Relaxed structures from a DFT study of these cases:
- the reaction [C5H7O2]* + Mo(C6H6)2 → [C5H7O2]Mo(C6H6)* + C6H6 at a full inhibitor layer of acetylacetone (enol) (bound by Hacac + NH2* → C5H7O2* + NH3; 3.4 per nm²) on amorphous Si3N4 with 4.3 NH2 and 4.3 NH per nm²
- the reaction [C5H7O2]* + Mo(C6H6)2 → [C5H7O2]Mo(C6H6)* + C6H6 at a full inhibitor layer of acetylacetone (enol) (bound by Hacac + NH2* → C5H7O2* + NH3; 3.4 per nm²), less one molecule per cell, on amorphous Si3N4 with 4.3 NH2 and 4.3 NH per nm²
- the reaction Mo(C6H6)2 → Mo(C6H6)* + C6H6 at a full inhibitor layer of acetylacetone (enol) (bound by Hacac + NH2* → C5H7O2* + NH3; 3.4 per nm²), less one molecule per cell, on amorphous Si3N4 with 4.3 NH2 and 4.3 NH per nm²

They can include metastable forms and reference structures, such as a clean host or a free molecule. Learned potentials proposed many of the starting structures, and made any amorphous part.

A slab (C32H60MoN42O8Si31), relaxed in r2SCAN+rVV10 with the first 39 atoms held:
174
Lattice="10.7284 0 0 0.5929 10.8538 0 0 0 30" pbc="T T F"
H 2.188 4.547 6
H 5.754 2.33 6.18
H 10.494 4.261 6.169
H 3.997 7.335 6.398
H 6.981 8.052 6.418
H 3.483 2.948 6.589
H 6.258 10.457 6.727
H 5.228 4.859 6.786
Si 1.007 4.577 6.898
H 1.956 8.568 7.009
H 10.335 1.802 7.178
N 3.734 6.919 7.282
Si 5.192 1.868 7.478
N 3.711 2.662 7.536
N 8.811 6.255 7.483
H 2.967 10.382 7.474
N 5.474 0.144 7.553
H 8.732 0.884 7.606
H 11.187 8.916 7.608
N 0.959 6.191 7.706
Si 7.428 7.49 7.714
N 8.138 0.096 7.828
Si 4.791 5.75 7.882
Si 2.231 7.385 7.867
N 10.335 8.554 8.019
N 1.193 3.546 8.275
Si 10.277 6.88 8.401
N 3.258 10.443 8.433
Si 10.619 2.415 8.501
N 6.178 6.616 8.522
Si 6.697 0.455 8.707
N 6.376 2.136 8.839
Si 2.889 3.427 8.774
Si 9.291 9.658 8.783
Si 8.696 4.95 8.914
N 7.897 8.588 8.904
N 9.094 3.269 8.985
N 3.942 4.813 9.137
N 2.371 7.853 9.543
N 0.547 1.134 9.547
Si 2.267 0.798 9.613
Si 3.49 9.264 9.636
Si 7.496 3.025 9.837
N 9.792 5.969 9.787
N 7.276 4.739 9.898
N 3.07 2.274 10.006
N 4.988 8.638 10.021
Si 6.647 8.92 10.045
Si 6.426 6.2 10.216
N 7.115 10.532 10.348
N 9.661 10.516 10.309
Si 3.93 5.098 10.823
N 3.436 10.571 10.804
Si 10.544 0.257 10.888
Si 1.965 7.075 11.108
N 7.05 7.584 11.093
N 5.014 6.29 11.246
N 2.312 5.341 11.319
N 7.775 2.431 11.445
Si 10.025 5.756 11.449
Si 8.445 10.351 11.51
Si 3.664 2.45 11.623
N 4.653 3.792 11.599
Si 4.706 7.954 11.635
N 0.982 9.682 11.623
N 11.107 7.057 11.739
N 10.51 4.109 11.772
N 3.039 7.988 12.145
N 4.756 1.271 12.206
N 10.503 1.36 12.241
Si 9.432 2.76 12.277
Si 1.413 4.222 12.328
Si 4.396 10.702 12.26
Si 10.655 8.573 12.426
N 8.973 8.866 12.359
Si 6.457 1.724 12.53
H 5.103 4.062 12.463
N 8.731 6.037 12.54
Si 7.936 7.522 12.519
N 2.222 2.705 12.598
N 5.293 9.278 12.606
N 7.432 0.395 12.916
Si 2.157 9.353 12.866
Si 1.27 1.367 13.213
H 8.532 5.292 13.204
N 2.955 10.832 13.308
H 5.32 9.081 13.609
O 6.259 2.882 13.713
H 3.659 5.99 13.744
H 7.765 10.662 13.699
N 9.048 3.22 13.866
O 1.169 4.862 13.877
O 7.016 7.607 13.923
N 0.876 8.781 13.881
H 3.754 4.262 14.158
H 9.767 3.71 14.395
H 6.197 5.27 14.44
H 8.648 2.511 14.465
C 3.453 5.249 14.52
H 1.008 8.072 14.591
O 0.706 1.608 14.748
C 2.006 5.216 14.842
O 5.621 0.302 15.001
C 6.286 3.209 14.999
H 9.355 6.932 15.034
H 9.313 8.694 14.972
H 9.473 0.299 15.09
O 4.435 8.1 15.072
H 3.36 1.476 15.189
C 6.598 4.645 15.238
H 7.685 4.772 15.248
C 7.407 7.783 15.191
H 4.035 5.5 15.4
C 8.869 7.818 15.451
C 1.356 1.357 15.916
H 2.737 2.967 15.902
C 5.742 0.967 16.032
C 2.743 1.876 15.997
C 6.072 2.372 16.05
O 10.013 4.876 16.032
C 9.06 0.425 16.089
H 8.531 1.383 16.132
C 1.564 5.535 16.09
C 5.069 7.98 16.12
H 6.214 4.982 16.198
C 6.511 7.912 16.207
H 8.912 10.503 16.291
H 9.074 7.869 16.518
C 10.951 5.424 16.613
H 2.32 5.892 16.777
C 0.738 0.772 16.976
H 3.199 1.62 16.951
H 6.127 2.846 17.021
C 10.107 0.377 17.152
H 6.939 7.971 17.2
H 3.311 8.254 17.32
H 5.396 10.373 17.279
C 5.531 0.32 17.378
C 4.323 7.868 17.434
H 8.658 3.376 17.613
H 4.271 6.811 17.719
H 7.071 10.745 17.728
H 1.343 0.677 17.872
H 10.887 7.135 17.89
C 10.747 6.052 17.972
H 5.206 1.032 18.137
H 4.839 8.38 18.248
H 9.752 5.833 18.35
O 10.333 10.835 18.306
H 0.27 3.21 18.375
C 8.878 2.926 18.575
H 0.763 5.693 18.686
H 8.708 7.907 18.869
C 10.202 2.844 19.009
H 6.828 2.496 19.055
C 7.86 2.422 19.376
H 6.754 9.242 19.746
C 8.793 8.437 19.81
Mo 9.449 10.543 20.041
H 10.89 7.943 20.08
C 10.499 2.263 20.234
C 7.699 9.234 20.276
C 10.031 8.453 20.5
H 0.801 2.186 20.564
C 8.128 1.903 20.659
C 9.474 1.809 21.089
H 7.32 1.772 21.366
C 7.832 9.93 21.508
C 10.197 9.261 21.663
H 7.007 10.534 21.867
H 9.701 1.581 22.122
H 11.15 9.298 22.174
C 9.065 9.945 22.195
H 9.18 10.569 23.073

A slab (C32H60MoN42O8Si31), relaxed in r2SCAN+rVV10 with the first 39 atoms held:
174
Lattice="10.7284 0 0 0.5929 10.8538 0 0 0 30" pbc="T T F"
H 2.188 4.547 6
H 5.754 2.33 6.18
H 10.494 4.261 6.169
H 3.997 7.335 6.398
H 6.981 8.052 6.418
H 3.483 2.948 6.589
H 6.258 10.457 6.727
H 5.228 4.859 6.786
Si 1.007 4.577 6.898
H 1.956 8.568 7.009
H 10.335 1.802 7.178
N 3.734 6.919 7.282
Si 5.192 1.868 7.478
N 3.711 2.662 7.536
N 8.811 6.255 7.483
H 2.967 10.382 7.474
N 5.474 0.144 7.553
H 8.732 0.884 7.606
H 11.187 8.916 7.608
N 0.959 6.191 7.706
Si 7.428 7.49 7.714
N 8.138 0.096 7.828
Si 4.791 5.75 7.882
Si 2.231 7.385 7.867
N 10.335 8.554 8.019
N 1.193 3.546 8.275
Si 10.277 6.88 8.401
N 3.258 10.443 8.433
Si 10.619 2.415 8.501
N 6.178 6.616 8.522
Si 6.697 0.455 8.707
N 6.376 2.136 8.839
Si 2.889 3.427 8.774
Si 9.291 9.658 8.783
Si 8.696 4.95 8.914
N 7.897 8.588 8.904
N 9.094 3.269 8.985
N 3.942 4.813 9.137
N 2.371 7.853 9.543
Si 2.265 0.798 9.613
N 0.544 1.133 9.55
Si 3.489 9.264 9.636
Si 7.494 3.025 9.837
N 9.794 5.968 9.784
N 7.276 4.738 9.897
N 3.069 2.273 10.005
N 4.988 8.64 10.017
Si 6.647 8.921 10.043
Si 6.428 6.2 10.214
N 7.118 10.531 10.348
N 9.663 10.509 10.314
Si 3.934 5.097 10.825
N 3.43 10.57 10.805
Si 10.543 0.257 10.894
Si 1.969 7.075 11.109
N 7.049 7.587 11.09
N 5.017 6.291 11.245
N 2.318 5.343 11.327
N 7.772 2.429 11.445
Si 10.029 5.752 11.445
Si 8.447 10.342 11.513
Si 3.67 2.451 11.619
N 4.662 3.791 11.595
Si 4.711 7.955 11.632
N 0.978 9.685 11.64
N 11.11 7.054 11.74
N 10.518 4.106 11.762
N 3.044 7.99 12.143
N 4.757 1.266 12.196
N 10.507 1.363 12.247
Si 9.432 2.763 12.272
Si 1.415 4.225 12.334
Si 4.397 10.7 12.258
Si 10.657 8.566 12.435
N 8.975 8.858 12.37
Si 6.456 1.714 12.526
H 5.118 4.056 12.458
N 8.73 6.028 12.528
Si 7.937 7.513 12.516
N 2.232 2.711 12.597
N 5.299 9.281 12.598
N 7.431 0.388 12.915
Si 2.161 9.35 12.871
Si 1.282 1.373 13.208
H 8.522 5.269 13.175
N 2.957 10.832 13.312
H 5.336 9.086 13.602
O 6.223 2.839 13.737
H 7.766 10.655 13.7
N 9.027 3.275 13.837
H 3.538 6.165 13.841
O 1.148 4.848 13.889
O 7.004 7.589 13.912
N 0.888 8.754 13.889
H 3.771 4.421 14.06
H 9.746 3.752 14.378
H 8.546 2.643 14.458
H 6.178 5.198 14.472
C 3.407 5.334 14.539
H 1.031 8.015 14.566
O 0.718 1.646 14.732
C 1.973 5.165 14.882
H 9.321 6.759 14.95
O 5.666 0.217 15.045
C 6.325 3.14 15.028
O 4.443 8.174 15.059
H 9.318 8.519 15.104
C 7.388 7.651 15.192
H 8.845 1 15.294
C 6.577 4.587 15.28
H 7.656 4.759 15.336
H 3.038 2.803 15.36
H 3.998 5.528 15.428
H 10.544 10.513 15.417
C 8.849 7.598 15.465
H 3.316 1.083 15.561
C 1.317 1.667 15.944
C 9.267 0.282 15.998
C 2.777 1.941 15.975
O 9.966 4.749 16.034
C 5.927 0.863 16.063
C 6.239 2.273 16.071
C 5.05 7.95 16.105
H 6.145 4.902 16.228
C 1.539 5.323 16.165
C 6.481 7.755 16.201
H 9.047 10.526 16.395
H 9.047 7.5 16.53
C 10.944 5.085 16.701
H 2.303 5.598 16.881
H 3.118 2.118 16.995
H 6.393 2.72 17.047
C 9.97 0.945 17.14
C 0.582 1.435 17.061
H 6.892 7.696 17.202
H 3.23 8.039 17.234
H 6.461 9.99 17.316
C 5.884 0.216 17.424
C 4.292 7.878 17.412
H 11.173 8.781 17.44
H 4.974 0.538 17.942
H 4.446 6.906 17.893
H 6.734 0.523 18.04
H 1.065 1.616 18.015
H 4.663 8.631 18.112
O 9.348 1.028 18.244
C 10.815 5.24 18.198
H 8.896 8.481 18.422
C 10.952 9.137 18.44
H 9.765 5.308 18.475
H 0.631 6.11 18.571
H 0.511 4.349 18.672
H 2.158 10.014 18.74
C 9.682 8.954 19
C 1.184 9.821 19.176
H 8.071 3.755 19.263
H 6.224 2.139 19.753
Mo 8.985 1.08 20.188
C 8.114 3.151 20.165
C 9.4 9.352 20.305
C 7.102 2.177 20.386
C 0.9 10.301 20.457
H 10.122 3.813 20.683
H 8.453 9.085 20.757
C 9.317 3.129 20.912
H 1.681 10.785 21.032
C 10.393 9.992 21.094
C 7.215 1.298 21.52
H 6.421 0.596 21.741
C 9.442 2.217 22.017
H 10.312 10.01 22.172
C 8.333 1.404 22.372
H 10.345 2.207 22.614
H 8.436 0.701 23.189

A slab (C32H60MoN42O8Si31), relaxed in r2SCAN+rVV10 with the first 39 atoms held:
174
Lattice="10.7284 0 0 0.5929 10.8538 0 0 0 30" pbc="T T F"
H 2.188 4.547 6
H 5.754 2.33 6.18
H 10.494 4.261 6.169
H 3.997 7.335 6.398
H 6.981 8.052 6.418
H 3.483 2.948 6.589
H 6.258 10.457 6.727
H 5.228 4.859 6.786
Si 1.007 4.577 6.898
H 1.956 8.568 7.009
H 10.335 1.802 7.178
N 3.734 6.919 7.282
Si 5.192 1.868 7.478
N 3.711 2.662 7.536
N 8.811 6.255 7.483
H 2.967 10.382 7.474
N 5.474 0.144 7.553
H 8.732 0.884 7.606
H 11.187 8.916 7.608
N 0.959 6.191 7.706
Si 7.428 7.49 7.714
N 8.138 0.096 7.828
Si 4.791 5.75 7.882
Si 2.231 7.385 7.867
N 10.335 8.554 8.019
N 1.193 3.546 8.275
Si 10.277 6.88 8.401
N 3.258 10.443 8.433
Si 10.619 2.415 8.501
N 6.178 6.616 8.522
Si 6.697 0.455 8.707
N 6.376 2.136 8.839
Si 2.889 3.427 8.774
Si 9.291 9.658 8.783
Si 8.696 4.95 8.914
N 7.897 8.588 8.904
N 9.094 3.269 8.985
N 3.942 4.813 9.137
N 2.371 7.853 9.543
Si 2.265 0.798 9.613
N 0.544 1.133 9.55
Si 3.489 9.264 9.636
Si 7.495 3.025 9.837
N 9.794 5.968 9.784
N 7.276 4.739 9.897
N 3.069 2.273 10.005
N 4.988 8.64 10.017
Si 6.647 8.921 10.043
Si 6.428 6.2 10.215
N 7.118 10.531 10.348
N 9.663 10.51 10.313
Si 3.933 5.098 10.825
N 3.43 10.57 10.805
Si 10.543 0.257 10.894
Si 1.969 7.075 11.109
N 7.049 7.587 11.09
N 5.017 6.291 11.245
N 2.318 5.343 11.327
N 7.772 2.429 11.445
Si 10.029 5.753 11.445
Si 8.447 10.342 11.514
Si 3.67 2.451 11.619
N 4.662 3.791 11.595
Si 4.711 7.955 11.632
N 0.978 9.685 11.64
N 11.109 7.054 11.739
N 10.518 4.106 11.763
N 3.043 7.991 12.143
N 4.757 1.266 12.196
N 10.507 1.364 12.246
Si 9.432 2.763 12.272
Si 1.414 4.226 12.334
Si 4.397 10.7 12.258
Si 10.657 8.566 12.435
N 8.974 8.859 12.37
Si 6.456 1.715 12.526
H 5.117 4.056 12.458
N 8.73 6.029 12.528
Si 7.937 7.514 12.516
N 2.232 2.711 12.598
N 5.299 9.281 12.599
N 7.431 0.388 12.915
Si 2.161 9.35 12.871
Si 1.282 1.373 13.208
H 8.522 5.269 13.175
N 2.957 10.832 13.312
H 5.335 9.086 13.603
O 6.223 2.841 13.736
H 7.764 10.655 13.7
N 9.028 3.275 13.838
H 3.54 6.165 13.839
O 1.149 4.849 13.889
O 7.005 7.59 13.913
N 0.888 8.754 13.889
H 3.771 4.42 14.06
H 9.747 3.752 14.378
H 8.546 2.644 14.459
H 6.178 5.2 14.471
C 3.408 5.334 14.538
H 1.031 8.015 14.566
O 0.714 1.644 14.731
C 1.974 5.167 14.881
O 5.662 0.22 15.044
C 6.324 3.142 15.027
H 9.321 6.759 14.95
O 4.443 8.173 15.06
H 9.319 8.519 15.103
C 7.389 7.652 15.192
H 8.838 0.994 15.286
C 6.577 4.588 15.28
H 7.657 4.76 15.334
H 3.032 2.799 15.358
H 3.999 5.528 15.426
H 10.542 10.511 15.417
C 8.85 7.599 15.465
H 3.308 1.081 15.576
C 1.308 1.669 15.945
C 9.261 0.279 15.994
C 2.768 1.943 15.981
O 9.969 4.751 16.038
C 5.924 0.865 16.062
C 6.237 2.275 16.07
C 5.051 7.952 16.106
H 6.147 4.904 16.228
C 1.541 5.329 16.163
C 6.483 7.756 16.201
H 9.042 10.523 16.39
H 9.048 7.502 16.529
C 10.946 5.094 16.702
H 2.305 5.606 16.879
H 3.105 2.129 17
H 6.39 2.722 17.046
C 9.957 0.949 17.136
C 0.568 1.442 17.06
H 6.894 7.698 17.202
H 3.233 8.048 17.237
H 6.47 9.991 17.315
C 5.881 0.218 17.422
C 4.294 7.882 17.414
H 11.198 8.804 17.455
H 4.965 0.53 17.936
H 4.444 6.91 17.894
H 6.725 0.534 18.043
H 1.048 1.629 18.015
H 4.67 8.633 18.114
O 9.329 1.035 18.236
C 10.82 5.264 18.197
H 8.916 8.487 18.417
H 9.77 5.291 18.482
C 10.966 9.16 18.453
H 0.6 6.164 18.55
H 0.562 4.404 18.684
H 2.164 10.05 18.771
C 9.693 8.968 19.002
H 8.065 3.778 19.243
C 1.187 9.851 19.198
H 6.21 2.179 19.741
C 8.107 3.175 20.146
Mo 8.974 1.101 20.183
C 9.396 9.367 20.304
C 7.092 2.208 20.368
C 0.888 10.332 20.475
H 10.127 3.817 20.655
H 8.445 9.094 20.746
C 9.31 3.148 20.894
C 10.375 10.018 21.1
H 1.661 10.819 21.057
C 7.201 1.321 21.498
H 6.411 0.611 21.711
C 9.418 2.25 22.013
H 10.282 10.04 22.177
C 8.309 1.44 22.363
H 10.311 2.252 22.625
H 8.403 0.747 23.191

A slab (C20H48N42O8Si31), relaxed in r2SCAN+rVV10 with the first 39 atoms held:
149
Lattice="10.7284 0 0 0.5929 10.8538 0 0 0 27.5" pbc="T T F"
H 2.188 4.547 6
H 5.754 2.33 6.18
H 10.494 4.261 6.169
H 3.997 7.335 6.398
H 6.981 8.052 6.417
H 3.483 2.948 6.589
H 6.258 10.457 6.727
H 5.228 4.859 6.786
Si 1.007 4.577 6.898
H 1.956 8.568 7.009
H 10.335 1.802 7.178
N 3.734 6.919 7.282
Si 5.192 1.868 7.478
N 3.711 2.662 7.536
N 8.811 6.255 7.483
H 2.967 10.382 7.474
N 5.474 0.144 7.553
H 8.732 0.884 7.605
H 11.187 8.916 7.608
N 0.959 6.191 7.706
Si 7.428 7.49 7.714
N 8.138 0.096 7.828
Si 4.791 5.75 7.882
Si 2.231 7.385 7.867
N 10.335 8.554 8.019
N 1.193 3.546 8.275
Si 10.277 6.88 8.401
N 3.258 10.443 8.433
Si 10.619 2.415 8.501
N 6.178 6.616 8.522
Si 6.697 0.455 8.707
N 6.376 2.136 8.839
Si 2.889 3.427 8.774
Si 9.291 9.658 8.783
Si 8.696 4.95 8.914
N 7.897 8.588 8.904
N 9.094 3.269 8.985
N 3.942 4.813 9.137
N 2.371 7.853 9.543
Si 2.265 0.798 9.612
N 0.544 1.133 9.55
Si 3.489 9.264 9.635
Si 7.495 3.025 9.836
N 9.793 5.968 9.785
N 7.276 4.738 9.898
N 3.069 2.273 10.005
N 4.989 8.639 10.016
Si 6.648 8.921 10.044
Si 6.428 6.2 10.215
N 7.118 10.532 10.349
N 9.662 10.512 10.314
Si 3.933 5.098 10.825
N 3.431 10.57 10.804
Si 10.544 0.256 10.893
Si 1.969 7.075 11.109
N 7.05 7.587 11.093
N 5.017 6.291 11.244
N 2.316 5.343 11.327
N 7.774 2.426 11.442
Si 10.027 5.754 11.447
Si 8.445 10.346 11.515
Si 3.67 2.452 11.618
N 4.66 3.792 11.594
Si 4.712 7.955 11.631
N 0.98 9.683 11.637
N 11.109 7.055 11.738
N 10.515 4.107 11.766
N 3.045 7.99 12.142
N 4.757 1.268 12.196
N 10.509 1.361 12.248
Si 9.432 2.761 12.272
Si 1.413 4.227 12.335
Si 4.398 10.701 12.254
Si 10.656 8.567 12.433
N 8.975 8.863 12.369
Si 6.455 1.72 12.526
H 5.117 4.055 12.456
N 8.733 6.035 12.536
Si 7.936 7.519 12.522
N 2.232 2.712 12.598
N 5.301 9.283 12.596
N 7.427 0.392 12.918
Si 2.162 9.348 12.869
Si 1.286 1.371 13.203
H 8.527 5.279 13.186
N 2.958 10.83 13.31
H 5.326 9.083 13.599
O 6.215 2.854 13.724
H 7.759 10.661 13.705
N 9.027 3.259 13.839
O 1.148 4.848 13.89
H 3.531 6.147 13.862
O 7.004 7.6 13.916
N 0.889 8.755 13.886
H 3.777 4.405 14.078
H 9.733 3.761 14.375
H 6.174 5.231 14.408
H 8.542 2.637 14.467
C 3.404 5.313 14.558
H 1.028 8.018 14.566
O 0.729 1.642 14.735
C 1.97 5.134 14.895
C 6.342 3.185 15.006
O 4.418 8.171 15.026
O 5.683 0.264 15.092
H 9.306 6.797 15.05
H 9.301 8.563 15.057
H 9.06 0.906 15.16
C 6.585 4.638 15.224
C 7.373 7.704 15.199
H 3.075 2.737 15.333
H 7.663 4.818 15.27
H 3.992 5.51 15.449
C 8.83 7.677 15.49
H 3.292 1.016 15.578
H 10.634 10.406 15.609
C 1.32 1.671 15.944
C 9.321 0.271 16.006
C 2.788 1.903 15.973
O 9.944 4.773 15.999
C 5.97 0.928 16.091
C 6.284 2.338 16.066
C 5.023 7.994 16.084
H 6.16 4.971 16.169
C 1.533 5.245 16.181
C 6.455 7.826 16.196
H 9.02 10.614 16.361
H 9.016 7.674 16.562
C 10.93 5.003 16.697
H 2.298 5.475 16.913
H 3.135 2.093 16.987
H 6.461 2.803 17.029
C 9.912 1.065 17.144
C 0.576 1.497 17.06
H 6.859 7.81 17.2
H 3.193 8.092 17.19
C 4.254 7.957 17.385
H 6.459 10.092 17.395
C 5.968 0.316 17.468
H 4.423 7.007 17.902
H 6.886 0.58 18.001
H 5.129 0.723 18.042
H 1.057 1.678 18.013
H 4.605 8.744 18.058
O 9.266 1.257 18.17
C 10.796 5.042 18.2
H 9.761 4.87 18.484
H 0.693 4.265 18.647
H 0.416 6 18.593

A slab (C32H60MoN42O8Si31), relaxed in r2SCAN+rVV10 with the first 39 atoms held:
174
Lattice="10.7284 0 0 0.5929 10.8538 0 0 0 30" pbc="T T F"
H 2.188 4.547 6
H 5.754 2.33 6.18
H 10.494 4.261 6.169
H 3.997 7.335 6.398
H 6.981 8.052 6.417
H 3.483 2.948 6.589
H 6.258 10.457 6.727
H 5.228 4.859 6.786
Si 1.007 4.577 6.898
H 1.956 8.568 7.009
H 10.335 1.802 7.178
N 3.734 6.919 7.282
Si 5.192 1.868 7.478
N 3.711 2.662 7.536
N 8.811 6.255 7.483
H 2.967 10.382 7.474
N 5.474 0.144 7.553
H 8.732 0.884 7.606
H 11.187 8.916 7.608
N 0.959 6.191 7.706
Si 7.428 7.49 7.714
N 8.138 0.096 7.828
Si 4.791 5.75 7.882
Si 2.231 7.385 7.867
N 10.335 8.554 8.019
N 1.193 3.546 8.275
Si 10.277 6.88 8.401
N 3.258 10.443 8.433
Si 10.619 2.415 8.501
N 6.178 6.616 8.522
Si 6.697 0.455 8.707
N 6.376 2.136 8.839
Si 2.889 3.427 8.774
Si 9.291 9.658 8.783
Si 8.696 4.95 8.914
N 7.897 8.588 8.904
N 9.094 3.269 8.985
N 3.942 4.813 9.137
N 2.371 7.853 9.543
Si 2.271 0.8 9.609
N 0.55 1.145 9.553
Si 3.49 9.26 9.629
N 9.8 5.964 9.786
Si 7.492 3.029 9.855
N 7.273 4.74 9.891
N 3.073 2.275 10.008
N 4.99 8.631 9.997
Si 6.644 8.919 10.037
Si 6.424 6.198 10.214
N 7.109 10.53 10.339
N 9.651 10.551 10.305
Si 3.93 5.092 10.829
N 3.453 10.57 10.785
Si 10.54 0.279 10.889
Si 1.977 7.08 11.115
N 7.043 7.584 11.089
N 5.011 6.291 11.239
N 2.328 5.351 11.374
Si 10.042 5.755 11.446
N 7.768 2.483 11.5
Si 8.436 10.339 11.496
Si 3.671 2.452 11.625
N 4.674 3.787 11.598
Si 4.716 7.959 11.615
N 0.992 9.685 11.565
N 0.39 7.062 11.747
N 10.531 4.121 11.813
N 3.051 8.02 12.12
N 4.77 1.268 12.193
Si 4.42 10.697 12.224
N 10.518 1.372 12.268
Si 9.446 2.782 12.32
N 8.983 8.861 12.324
Si 1.423 4.25 12.418
Si 10.662 8.595 12.395
H 5.018 4.084 12.5
N 8.717 6.021 12.499
Si 7.948 7.519 12.504
Si 6.465 1.731 12.57
N 2.25 2.731 12.616
N 5.314 9.276 12.582
Si 2.165 9.386 12.818
N 7.41 0.363 12.895
Si 1.314 1.383 13.206
H 8.645 5.348 13.258
N 2.979 10.842 13.262
H 6.534 5.003 13.402
H 5.327 9.082 13.596
H 3.399 6.093 13.703
H 7.9 10.647 13.723
N 0.871 8.864 13.833
N 9.066 3.249 13.919
O 7.091 7.651 13.938
O 6.211 2.449 14.03
O 1.131 4.789 13.995
H 4.919 4.851 14.112
C 5.988 4.808 14.329
H 8.546 2.619 14.513
H 9.845 3.615 14.459
H 9.626 7.32 14.58
H 9.679 0.102 14.743
C 2.981 6.167 14.704
H 2.492 7.144 14.736
H 0.894 8.349 14.698
O 0.881 1.577 14.793
C 6.328 3.485 14.884
C 1.982 5.106 15.003
H 6.196 5.603 15.041
C 7.605 7.805 15.17
O 4.74 8.767 15.222
H 3.683 0.751 15.417
H 3.2 2.455 15.435
H 3.774 6.191 15.446
C 8.967 7.26 15.444
H 8.893 6.194 15.703
H 6.385 0.51 15.811
C 1.621 1.046 15.804
C 10.026 10.839 15.797
C 3.044 1.488 15.91
H 9.16 10.191 15.91
H 9.214 0.981 16.192
C 6.724 3.343 16.169
C 6.871 8.33 16.189
C 5.454 8.632 16.219
C 1.92 4.614 16.274
H 9.438 7.783 16.276
C 1.118 0.113 16.64
C 11.178 10.249 16.551
H 6.92 4.278 16.695
C 6.484 0.859 16.842
H 2.809 4.882 16.839
C 7.12 2.203 16.932
H 3.345 1.552 16.956
O 10.446 3.964 16.965
C 0.977 3.932 17.112
H 7.385 8.403 17.14
O 11.073 9.159 17.117
H 5.47 0.918 17.249
H 7.048 0.139 17.433
H 2.389 10.587 17.396
H 3.763 8.757 17.522
C 4.849 8.741 17.594
H 7.549 6.461 17.668
O 7.981 2.408 17.853
H 10.015 6.773 18.12
H 5.205 9.655 18.081
H 5.177 7.916 18.232
H 1.291 2.209 18.305
C 1.515 3.279 18.355
H 2.59 3.408 18.476
Mo 8.978 4.03 18.516
C 8.025 5.966 18.501
C 9.403 6.191 18.799
H 6.22 4.894 19.111
H 9.559 8.729 19.094
H 0.989 3.67 19.229
C 7.257 5.1 19.35
H 9.924 0.096 19.55
C 8.969 9.467 19.62
C 10.033 5.496 19.856
H 7.274 8.175 19.863
C 9.511 10.719 19.883
H 0.365 5.626 20.029
C 7.677 9.166 20.04
C 7.882 4.421 20.424
C 8.174 0.815 20.571
C 9.288 4.549 20.626
C 6.924 10.124 20.71
H 8.602 1.79 20.769
C 6.877 0.522 20.976
H 7.325 3.682 20.985
H 5.918 9.89 21.042
H 9.777 3.985 21.41
H 6.294 1.265 21.51
